Relaxed structures: Pm-3m LaPd3(111) on P63/m Ba4Ta2O9(0001)

2 cells of LaPd3(111) on 2 of Ba4Ta2O9(0001), with [10-1] along [11-20]; the film is strained by +2.6% and +2.6% in the plane and −2.2% along its normal. The learned potential PET-MAD placed the film on the substrate, for up to three pairs of terminations. DFT then relaxed up to 6 Å on each side of the interface, with the rest of the substrate held and the rest of the film rigid, and the same atoms of each slab alone.

The interface (24 Ba, 10 La, 54 O, 30 Pd and 12 Ta atoms), relaxed in r2SCAN+rVV10:
130
Lattice="6.0695 0 0 0 10.5126 0 0 0 50.4" pbc="T T F"
Ba 0.036 10.47 7.675
O 2.014 10.033 8.992
O 5.711 1.758 9.16
O 1.551 4.026 9.211
O 4.758 4.54 9.242
O 2.607 7.179 9.187
O 4.799 9.132 9.153
Ba 0.042 6.808 9.506
Ba 3.032 1.915 9.633
Ta 6.051 3.471 10.016
Ta 3.088 8.76 9.995
Ba 3.043 5.264 11.333
O 1.175 2.469 11.524
O 4.607 2.931 11.537
O 0.258 5 11.496
O 4.215 7.766 11.49
O 1.602 8.309 11.459
O 3.35 10.291 11.494
Ba 6.066 0.001 11.59
Ta 0 3.504 12.986
Ta 3.035 8.761 12.986
Ba 3.035 1.752 13.434
Ba 0 7.008 13.434
O 5.654 1.862 13.831
O 1.63 3.966 13.831
O 4.855 4.685 13.831
O 2.619 7.118 13.831
O 4.665 9.222 13.831
O 1.82 9.941 13.831
Ba 0 0 15.605
Ba 3.035 5.256 15.605
O 4.249 0.571 17.379
O 1.405 1.291 17.379
O 3.45 3.394 17.379
O 1.214 5.827 17.379
O 4.439 6.547 17.379
O 0.415 8.651 17.379
Ba 0 3.504 17.776
Ba 3.035 8.761 17.776
Ta 3.035 1.752 18.223
Ta 0 7.008 18.223
Ba 0 0 19.709
O 2.745 0.235 19.709
O 4.494 2.26 19.709
O 1.866 2.762 19.709
Ba 3.035 5.256 19.709
O 5.779 5.491 19.709
O 1.459 7.516 19.709
O 4.9 8.018 19.709
Ta 3.035 1.752 21.195
Ta 0 7.008 21.195
Ba 0 3.504 21.643
Ba 3.035 8.761 21.643
O 4.249 0.571 22.039
O 1.405 1.291 22.039
O 3.45 3.394 22.039
O 1.214 5.827 22.039
O 4.439 6.547 22.039
O 0.415 8.651 22.039
Ba 0 0 23.813
Ba 3.035 5.256 23.813
O 5.654 1.862 25.587
O 1.63 3.966 25.587
O 4.855 4.685 25.587
O 2.619 7.118 25.587
O 4.665 9.222 25.587
O 1.82 9.941 25.587
Ba 3.035 1.752 25.984
Ba 0 7.008 25.984
Ta 0.008 3.489 26.429
Ta 3.037 8.766 26.4
O 1.181 2.417 27.833
Ba 3.06 5.282 27.787
O 0.339 5.041 27.911
O 4.243 7.776 27.9
O 1.584 8.248 27.881
O 3.328 10.291 27.916
Ba 0.056 0.008 28.047
O 4.726 3.045 28.049
Ta 3.05 8.756 29.308
Ta 0.229 3.542 29.354
O 2.032 3.84 29.876
Ba 3.215 1.542 30.115
O 2.765 7.115 30.243
Ba 0.071 7.289 30.183
O 1.754 9.716 30.294
O 4.487 9.358 30.384
O 5.901 2.071 30.482
O 5.556 4.73 30.689
Ba 3.176 5.117 31.629
La 3.073 8.938 32.627
La 0.021 3.247 32.762
Pd 1.488 0.731 33.267
Pd 4.665 0.734 33.29
Pd 0.057 8.849 33.361
Pd 3.067 2.866 33.495
Pd 1.365 6.433 33.544
Pd 4.782 6.487 33.567
Pd 3.071 0.103 35.556
Pd 1.454 2.71 35.632
Pd 4.689 2.711 35.627
Pd 0.033 5.11 35.585
La 3.067 5.296 35.611
Pd 1.677 8.09 35.644
La 0.042 0.055 35.706
Pd 4.459 8.104 35.658
Pd 0.037 1.828 37.965
La 3.071 1.827 37.965
Pd 1.554 4.455 37.965
Pd 4.589 4.453 37.964
La 0.036 7.083 37.965
Pd 3.071 7.084 37.965
Pd 1.554 9.71 37.964
Pd 4.588 9.711 37.965
Pd 1.505 0.926 40.316
Pd 4.636 0.924 40.312
La 0.035 3.58 40.321
Pd 3.069 3.639 40.316
Pd 1.602 6.18 40.312
Pd 4.54 6.183 40.316
La 3.069 8.837 40.321
Pd 0.035 8.895 40.316
Pd 3.072 0.119 42.569
Pd 1.585 2.688 42.573
Pd 4.549 2.682 42.57
Pd 0.037 5.375 42.569
Pd 1.514 7.939 42.57
Pd 4.62 7.944 42.573
La 0.034 0.086 42.749
La 3.069 5.342 42.749

The strained slab of Pm-3m LaPd3(111) alone (10 La and 30 Pd atoms), relaxed in r2SCAN+rVV10:
40
Lattice="6.0695 0 0 0 10.5126 0 0 0 23.04" pbc="T T F"
La 0.046 3.591 6.711
La 3.078 8.847 6.711
Pd 1.616 0.992 6.932
Pd 4.54 0.993 6.932
Pd 3.078 3.521 6.932
Pd 1.506 6.249 6.932
Pd 4.651 6.249 6.932
Pd 0.045 8.777 6.932
Pd 3.079 0.027 9.174
La 0.043 0.082 9.175
Pd 1.518 2.734 9.175
Pd 4.639 2.734 9.175
Pd 0.044 5.283 9.174
La 3.079 5.339 9.175
Pd 1.605 7.99 9.175
Pd 4.553 7.991 9.175
Pd 0.044 1.83 11.526
La 3.078 1.829 11.526
Pd 1.561 4.457 11.526
Pd 4.596 4.456 11.525
La 0.044 7.085 11.526
Pd 3.078 7.086 11.526
Pd 1.561 9.712 11.525
Pd 4.596 9.713 11.526
Pd 1.512 0.928 13.876
Pd 4.644 0.926 13.873
La 0.042 3.583 13.882
Pd 3.076 3.641 13.876
Pd 1.609 6.182 13.873
Pd 4.547 6.185 13.876
La 3.077 8.839 13.882
Pd 0.042 8.897 13.876
Pd 3.079 0.121 16.13
Pd 1.593 2.69 16.134
Pd 4.556 2.685 16.131
Pd 0.045 5.378 16.13
Pd 1.521 7.941 16.131
Pd 4.627 7.946 16.134
La 0.041 0.088 16.309
La 3.076 5.344 16.309
